Relaxed structures from a DFT study of B at the coincidence interface of W(001) with TiN(001)

They can include metastable forms and reference structures, such as a clean host or a free molecule. Learned potentials proposed many of the starting structures, and made any amorphous part.

A slab (N36Ti36W71), relaxed in r2SCAN with the first 26 atoms held:
143
Lattice="6.3378 6.3378 0 -6.3378 6.3378 0 0 0 34.14" pbc="T T F"
N 4.22 8.4 12.74
Ti -2.116 4.141 12.835
Ti 2.026 4.206 12.84
N -2.119 6.201 12.781
Ti 0.068 2.067 12.921
N -0.037 4.132 12.942
Ti -4.272 6.193 12.874
Ti 0.036 6.19 12.873
Ti 2.041 8.398 12.907
Ti 0.068 10.536 12.866
Ti 4.22 6.175 13.001
N 2.133 6.314 12.973
N 6.306 6.317 12.971
N -4.193 8.297 13.003
N -0.04 8.288 12.989
Ti -2.117 8.389 13.007
N 2.137 10.468 12.963
N -2.12 10.441 13.229
W -0.519 0.673 15.1
W -3.765 3.986 15.102
W -0.496 3.985 15.098
W 2.596 7.008 15.104
W -3.68 7.329 15.145
W -0.574 7.338 15.132
W 2.849 3.907 15.223
W -0.785 10.265 15.238
N -0.006 2.019 6.5
N -2.118 4.13 6.495
N 2.115 4.128 6.529
N -4.228 6.247 6.506
N -0.008 6.248 6.504
N 4.22 6.244 6.501
N -2.118 8.356 6.508
N 2.108 8.357 6.502
N -0.013 10.467 6.53
Ti 4.22 8.356 6.644
Ti -0.006 4.13 6.667
Ti -2.119 6.245 6.653
Ti 2.111 6.244 6.678
Ti -4.227 8.355 6.68
Ti -0.009 8.356 6.681
Ti -2.118 10.469 6.691
Ti 2.108 10.469 6.669
Ti -0.009 12.582 6.679
N -2.118 6.246 8.645
N 4.22 8.355 8.639
Ti 0.002 2.017 8.665
Ti -2.119 4.134 8.656
N -0.006 4.129 8.655
Ti 2.105 4.136 8.712
Ti -4.238 6.241 8.677
Ti 0.003 6.241 8.674
N 2.113 6.247 8.68
Ti 4.22 6.242 8.66
N -4.227 8.359 8.685
Ti -2.118 8.358 8.667
N -0.009 8.359 8.685
Ti 2.101 8.357 8.668
N -2.117 10.47 8.699
Ti -0.002 10.473 8.713
N 2.107 10.468 8.659
N -0.01 12.584 8.683
Ti -0.018 4.121 10.746
N 0.006 2.024 10.804
N -2.119 4.132 10.767
N 2.114 4.132 10.808
N -4.233 6.245 10.794
N -0.003 6.245 10.791
N 4.22 6.23 10.835
Ti -2.118 6.288 10.802
Ti 2.136 6.277 10.796
Ti -4.198 8.348 10.82
Ti -0.041 8.347 10.816
Ti 4.224 8.325 10.817
N -2.118 8.373 10.847
N 2.097 8.361 10.803
Ti -2.116 10.46 10.844
N -0.012 10.47 10.82
Ti 2.116 10.46 10.756
Ti -0.034 12.614 10.8
W -2.131 2.386 16.596
W 1.019 2.395 16.635
W -5.287 5.553 16.624
W -2.129 5.564 16.601
W 1.024 5.552 16.62
W 1.055 8.735 16.639
W 4.203 5.591 16.711
W -2.131 8.705 16.777
W -3.706 3.977 18.245
W -0.558 3.976 18.247
W -0.543 0.816 18.257
W 2.607 3.98 18.281
W -3.724 7.128 18.27
W -0.537 7.129 18.261
W 2.616 7.155 18.258
W -0.534 10.318 18.284
W -2.131 2.394 19.814
W 1.031 2.389 19.829
W -5.298 5.559 19.832
W -2.132 5.555 19.822
W 1.035 5.56 19.831
W 4.207 5.567 19.846
W 1.043 8.729 19.834
W -2.131 8.727 19.863
W -0.544 0.807 21.416
W -3.715 3.974 21.408
W -0.548 3.975 21.422
W 2.622 3.973 21.424
W -3.716 7.141 21.429
W -0.544 7.141 21.412
W 2.622 7.147 21.417
W -0.547 10.314 21.424
W -2.126 2.395 22.996
W 1.037 2.391 22.991
W -5.296 5.559 23.002
W -2.125 5.554 23.005
W 1.033 5.554 23.001
W 4.204 5.561 23.004
W -2.131 8.724 23.013
W 1.04 8.725 23.003
W -0.542 0.817 24.574
W -3.694 3.962 24.554
W -0.553 3.982 24.616
W 2.612 3.969 24.574
W -3.712 7.141 24.597
W -0.534 7.12 24.556
W 2.605 7.161 24.575
W -0.547 10.311 24.572
W 1.02 2.41 26.15
W 4.175 5.59 26.148
W -2.147 2.396 26.195
W -5.265 5.519 26.164
W -2.125 5.552 26.218
W 1.035 5.573 26.204
W -2.088 8.692 26.172
W 1.035 8.727 26.211
W -0.386 0.613 27.631
W 2.814 3.809 27.63
W -3.714 3.943 27.571
W -0.519 7.128 27.573
W 2.612 7.179 27.583
W -3.909 7.332 27.647
W -0.74 10.529 27.641
